Relaxed structures: CoZrN2Cl

Biaxial strain was applied to CoZrN2Cl in the (001) plane. Positive strain is tensile. Indices refer to the conventional cell of the ordered crystal (F222). The atoms and the rest of the lattice relaxed, so that the only stress is the imposed one.

CoZrN2Cl (F222), +1.2% biaxial strain in the (001) plane, spin-polarized, relaxed in PBEsol:
{"group": "F222", "cell": {"a": 5.1, "b": 5.309, "c": 10.942}, "sites": [["Cl", "4a", 0, 0, 0], ["Co", "4b", 0, 0, 0.5], ["N", "8g", 0, 0, 0.3376], ["Zr", "4d", 0.25, 0.25, 0.75]]}

CoZrN2Cl (F222), +2.4% biaxial strain in the (001) plane, spin-polarized, relaxed in PBEsol:
{"group": "F222", "cell": {"a": 5.161, "b": 5.372, "c": 10.819}, "sites": [["Cl", "4a", 0, 0, 0], ["Co", "4b", 0, 0, 0.5], ["N", "8g", 0, 0, 0.336], ["Zr", "4d", 0.25, 0.25, 0.75]]}

CoZrN2Cl (F222), +3.6% biaxial strain in the (001) plane, spin-polarized, relaxed in PBEsol:
{"group": "F222", "cell": {"a": 5.221, "b": 5.435, "c": 10.697}, "sites": [["Cl", "4a", 0, 0, 0], ["Co", "4b", 0, 0, 0.5], ["N", "8g", 0, 0, 0.3343], ["Zr", "4d", 0.25, 0.25, 0.75]]}

CoZrN2Cl (F222), +3.6% biaxial strain in the (001) plane, other dimensions held, spin-polarized, relaxed in PBEsol:
{"group": "F222", "cell": {"a": 5.221, "b": 5.435, "c": 11.068}, "sites": [["Cl", "4a", 0, 0, 0], ["Co", "4b", 0, 0, 0.5], ["N", "8g", 0, 0, 0.337], ["Zr", "4d", 0.25, 0.25, 0.75]]}
